Relaxed structures: P42/mnm TiO2(110) on Fmmm Cs2P3(111)

3 cells of TiO2(110) on 1 of Cs2P3(111), with [1-1-1] along [1-10]; the film is strained by +2.0% and −3.8% in the plane and −0.2% along its normal. The learned potential PET-MAD placed the film on the substrate, for up to three pairs of terminations. DFT then relaxed up to 6 Å on each side of the interface, with the rest of the substrate held and the rest of the film rigid, and the same atoms of each slab alone.

The strained slab of P42/mnm TiO2(110) alone (72 O and 36 Ti atoms), relaxed in r2SCAN+rVV10:
108
Lattice="6.8602 0 0 3.2338 8.2317 0 0 0 32" pbc="T T F"
O 6.058 2.637 6.605
O 4.849 5.381 6.605
O 3.64 8.125 6.605
Ti 6.664 1.264 7.648
Ti 5.455 4.008 7.648
Ti 4.246 6.752 7.648
O 4.908 0.394 7.762
O 1.558 2.137 7.76
O 3.699 3.138 7.762
O 7.21 4.881 7.76
O 2.49 5.882 7.762
O 6.001 7.625 7.76
Ti 3.233 1.265 8.1
Ti 2.024 4.009 8.1
Ti 7.676 6.753 8.1
O 6.059 2.639 9.162
O 4.85 5.383 9.162
O 3.641 8.127 9.162
O 3.232 1.266 9.881
O 2.023 4.01 9.881
O 7.675 6.754 9.881
Ti 6.059 2.639 10.998
Ti 4.85 5.383 10.998
Ti 3.641 8.127 10.998
O 5.526 0.738 11.123
O 0.94 1.795 11.122
O 4.317 3.482 11.123
O 6.591 4.539 11.122
O 3.108 6.226 11.123
O 5.382 7.282 11.122
Ti 2.628 2.641 11.255
Ti 8.279 5.385 11.255
Ti 7.071 8.128 11.255
O 3.232 1.267 12.418
O 2.023 4.011 12.418
O 7.674 6.755 12.418
O 6.061 2.64 13.11
O 4.852 5.384 13.11
O 3.643 8.128 13.11
O 4.951 0.416 14.379
Ti 3.235 1.268 14.382
Ti 6.665 1.268 14.382
O 1.517 2.121 14.384
O 3.742 3.159 14.379
Ti 2.026 4.011 14.382
Ti 5.456 4.012 14.382
O 7.168 4.865 14.384
O 2.533 5.903 14.379
Ti 4.247 6.756 14.382
Ti 7.677 6.755 14.382
O 5.959 7.609 14.384
O 6.057 2.639 15.654
O 4.849 5.383 15.654
O 3.64 8.127 15.654
O 3.235 1.268 16.346
O 2.026 4.012 16.346
O 7.678 6.756 16.346
O 5.551 0.749 17.619
O 0.917 1.788 17.615
Ti 2.631 2.64 17.618
Ti 6.06 2.64 17.617
O 4.342 3.493 17.619
O 6.568 4.531 17.615
Ti 4.852 5.383 17.617
Ti 8.282 5.384 17.618
O 3.134 6.237 17.619
O 5.359 7.275 17.615
Ti 3.643 8.127 17.617
Ti 7.073 8.128 17.618
O 3.232 1.267 18.89
O 2.023 4.011 18.89
O 7.674 6.755 18.89
O 6.061 2.64 19.581
O 4.852 5.384 19.581
O 3.643 8.128 19.581
Ti 6.674 1.272 20.736
Ti 5.465 4.016 20.736
Ti 4.256 6.76 20.736
O 4.977 0.424 20.89
O 1.491 2.111 20.892
O 3.768 3.168 20.89
O 7.143 4.855 20.892
O 2.559 5.912 20.89
O 5.934 7.599 20.892
Ti 3.243 1.269 21.012
Ti 2.034 4.013 21.012
Ti 7.686 6.756 21.012
O 6.056 2.639 22.108
O 4.848 5.383 22.108
O 3.639 8.127 22.108
O 3.233 1.266 22.847
O 2.025 4.01 22.847
O 7.676 6.754 22.847
Ti 6.06 2.638 23.884
Ti 4.851 5.382 23.884
Ti 3.642 8.126 23.884
O 5.59 0.766 24.227
O 0.875 1.768 24.229
O 4.381 3.51 24.227
O 6.527 4.511 24.229
O 3.172 6.253 24.227
O 5.318 7.255 24.229
Ti 2.627 2.643 24.357
Ti 8.279 5.387 24.357
Ti 7.07 8.131 24.357
O 3.232 1.269 25.401
O 2.023 4.013 25.401
O 7.675 6.757 25.401
